Relaxed crystal structures

Sc2MgN (P63/mmc), no spin, relaxed in r2SCAN:
{"group": "P6_3/mmc", "cell": {"a": 3.231, "c": 15.789}, "sites": [["Sc", "4f", "1/3", "2/3", 0.5764], ["Mg", "2c", "1/3", "2/3", 0.25], ["N", "2a", 0, 0, 0]]}

Sc2MgN (P63/mmc), relaxed in LDA:
{"group": "P6_3/mmc", "cell": {"a": 3.168, "c": 15.538}, "sites": [["Sc", "4f", "1/3", "2/3", 0.576], ["Mg", "2c", "1/3", "2/3", 0.25], ["N", "2a", 0, 0, 0]]}

Hf2CdN (P63/mmc), relaxed in r2SCAN:
{"group": "P6_3/mmc", "cell": {"a": 3.253, "c": 14.63}, "sites": [["Hf", "4f", "1/3", "2/3", 0.5825], ["Cd", "2c", "1/3", "2/3", 0.25], ["N", "2a", 0, 0, 0]]}
